Relaxed crystal structures

Tb3Zn2Ga (P-3m1), relaxed in r2SCAN:
{"group": "P-3m1", "cell": {"a": 5.044, "c": 6.189}, "sites": [["Tb", "1a", 0, 0, 0], ["Tb", "2d", "1/3", "2/3", 0.3345], ["Zn", "2d", "1/3", "2/3", 0.8468], ["Ga", "1b", 0, 0, 0.5]]}

Ti5Zn2GaN2 (P-6m2), relaxed in r2SCAN:
{"group": "P-6m2", "cell": {"a": 2.982, "c": 17.777}, "sites": [["Ga", "1c", "1/3", "2/3", 0], ["Ti", "2i", "2/3", "1/3", 0.122], ["N", "2g", 0, 0, 0.1872], ["Ti", "2h", "1/3", "2/3", 0.2512], ["Zn", "2i", "2/3", "1/3", 0.3756], ["Ti", "1d", "1/3", "2/3", 0.5]]}

Ru3ZnGaAl (P4mm), relaxed in r2SCAN:
{"group": "P4mm", "cell": {"a": 2.99, "c": 8.999}, "sites": [["Zn", "1a", 0, 0, 0], ["Ru", "1b", 0.5, 0.5, 0.1714], ["Ga", "1a", 0, 0, 0.3357], ["Ru", "1b", 0.5, 0.5, 0.5014], ["Al", "1a", 0, 0, 0.6671], ["Ru", "1b", 0.5, 0.5, 0.8305]]}

TiV8Zn3Ga2C4 (P-6m2), relaxed in r2SCAN:
{"group": "P-6m2", "cell": {"a": 2.899, "c": 30.421}, "sites": [["Zn", "1c", "1/3", "2/3", 0], ["V", "2i", "2/3", "1/3", 0.0709], ["C", "2g", 0, 0, 0.1068], ["V", "2h", "1/3", "2/3", 0.1429], ["Zn", "2i", "2/3", "1/3", 0.2137], ["V", "2h", "1/3", "2/3", 0.2845], ["C", "2g", 0, 0, 0.3202], ["V", "2i", "2/3", "1/3", 0.3567], ["Ga", "2h", "1/3", "2/3", 0.4271], ["Ti", "1f", "2/3", "1/3", 0.5]]}

Nb9Zn3Ga2C4 (P-6m2), relaxed in r2SCAN:
{"group": "P-6m2", "cell": {"a": 3.124, "c": 31.674}, "sites": [["Zn", "1c", "1/3", "2/3", 0], ["Nb", "2i", "2/3", "1/3", 0.0698], ["C", "2g", 0, 0, 0.108], ["Nb", "2h", "1/3", "2/3", 0.1462], ["Zn", "2i", "2/3", "1/3", 0.216], ["Nb", "2h", "1/3", "2/3", 0.2858], ["C", "2g", 0, 0, 0.3234], ["Nb", "2i", "2/3", "1/3", 0.3624], ["Ga", "2h", "1/3", "2/3", 0.4322], ["Nb", "1f", "2/3", "1/3", 0.5]]}

Ti9Zn3Ga2C4 (P-6m2), relaxed in r2SCAN:
{"group": "P-6m2", "cell": {"a": 3.043, "c": 31.487}, "sites": [["Zn", "1c", "1/3", "2/3", 0], ["Ti", "2i", "2/3", "1/3", 0.0718], ["C", "2g", 0, 0, 0.1084], ["Ti", "2h", "1/3", "2/3", 0.1452], ["Zn", "2i", "2/3", "1/3", 0.2169], ["Ti", "2h", "1/3", "2/3", 0.2887], ["C", "2g", 0, 0, 0.3252], ["Ti", "2i", "2/3", "1/3", 0.3619], ["Ga", "2h", "1/3", "2/3", 0.4313], ["Ti", "1f", "2/3", "1/3", 0.5]]}

TaV8Zn3Ga2C4 (P-6m2), relaxed in r2SCAN:
{"group": "P-6m2", "cell": {"a": 2.902, "c": 30.461}, "sites": [["Zn", "1c", "1/3", "2/3", 0], ["V", "2i", "2/3", "1/3", 0.0707], ["C", "2g", 0, 0, 0.1059], ["V", "2h", "1/3", "2/3", 0.1425], ["Ga", "2i", "2/3", "1/3", 0.2117], ["V", "2h", "1/3", "2/3", 0.2809], ["C", "2g", 0, 0, 0.3175], ["V", "2i", "2/3", "1/3", 0.3527], ["Zn", "2h", "1/3", "2/3", 0.4237], ["Ta", "1f", "2/3", "1/3", 0.5]]}

V16Zn5Ga3C6 (P-6m2), relaxed in r2SCAN:
{"group": "P-6m2", "cell": {"a": 5.708, "c": 13.107}, "sites": [["Zn", "1e", "2/3", "1/3", 0], ["Zn", "3j", 0.1711, 0.8289, 0], ["V", "2h", "1/3", "2/3", 0.1685], ["V", "6n", 0.8399, 0.1601, 0.166], ["C", "6n", 0.5004, 0.4996, 0.2501], ["V", "2i", "2/3", "1/3", 0.3343], ["V", "6n", 0.1649, 0.8351, 0.3377], ["Zn", "1d", "1/3", "2/3", 0.5], ["Ga", "3k", 0.8324, 0.1676, 0.5]]}

Ir3ZnGa2 (P4/mmm), relaxed in PBEsol:
{"group": "P4/mmm", "cell": {"a": 3.006, "c": 9.012}, "sites": [["Zn", "1a", 0, 0, 0], ["Ir", "2h", 0.5, 0.5, 0.1696], ["Ga", "2g", 0, 0, 0.329], ["Ir", "1d", 0.5, 0.5, 0.5]]}

Ir4Zn2GaAl (P4/mmm), relaxed in PBEsol:
{"group": "P4/mmm", "cell": {"a": 2.992, "c": 11.995}, "sites": [["Ga", "1a", 0, 0, 0], ["Ir", "2h", 0.5, 0.5, 0.124], ["Zn", "2g", 0, 0, 0.2511], ["Ir", "2h", 0.5, 0.5, 0.3776], ["Al", "1b", 0, 0, 0.5]]}

Ir4Zn2GaAl (P4/mmm), relaxed in r2SCAN:
{"group": "P4/mmm", "cell": {"a": 2.999, "c": 12.037}, "sites": [["Ga", "1a", 0, 0, 0], ["Ir", "2h", 0.5, 0.5, 0.1238], ["Zn", "2g", 0, 0, 0.2511], ["Ir", "2h", 0.5, 0.5, 0.3781], ["Al", "1b", 0, 0, 0.5]]}

Ir5Zn2GaAl2 (P4/mmm), relaxed in PBEsol:
{"group": "P4/mmm", "cell": {"a": 2.995, "c": 14.966}, "sites": [["Ga", "1a", 0, 0, 0], ["Ir", "2h", 0.5, 0.5, 0.1001], ["Al", "2g", 0, 0, 0.2042], ["Ir", "2h", 0.5, 0.5, 0.2976], ["Zn", "2g", 0, 0, 0.4021], ["Ir", "1d", 0.5, 0.5, 0.5]]}

Ir4BeZn2Ga (P4/mmm), relaxed in PBEsol:
{"group": "P4/mmm", "cell": {"a": 2.924, "c": 11.997}, "sites": [["Ga", "1a", 0, 0, 0], ["Ir", "2h", 0.5, 0.5, 0.1272], ["Zn", "2g", 0, 0, 0.2598], ["Ir", "2h", 0.5, 0.5, 0.3898], ["Be", "1b", 0, 0, 0.5]]}

Ir5BeZn2GaAl (P4mm), relaxed in r2SCAN:
{"group": "P4mm", "cell": {"a": 2.949, "c": 14.984}, "sites": [["Ga", "1a", 0, 0, 0], ["Ir", "1b", 0.5, 0.5, 0.1008], ["Zn", "1a", 0, 0, 0.2074], ["Ir", "1b", 0.5, 0.5, 0.3111], ["Be", "1a", 0, 0, 0.3966], ["Ir", "1b", 0.5, 0.5, 0.4902], ["Al", "1a", 0, 0, 0.5896], ["Ir", "1b", 0.5, 0.5, 0.689], ["Zn", "1a", 0, 0, 0.7937], ["Ir", "1b", 0.5, 0.5, 0.8982]]}

Ir4Zn2GaAl (P4/mmm), relaxed in r2SCAN:
{"group": "P4/mmm", "cell": {"a": 4.245, "c": 6.004}, "sites": [["Ga", "1a", 0, 0, 0], ["Al", "1d", 0.5, 0.5, 0.5], ["Zn", "1c", 0.5, 0.5, 0], ["Zn", "1b", 0, 0, 0.5], ["Ir", "4i", 0, 0.5, 0.2509]]}
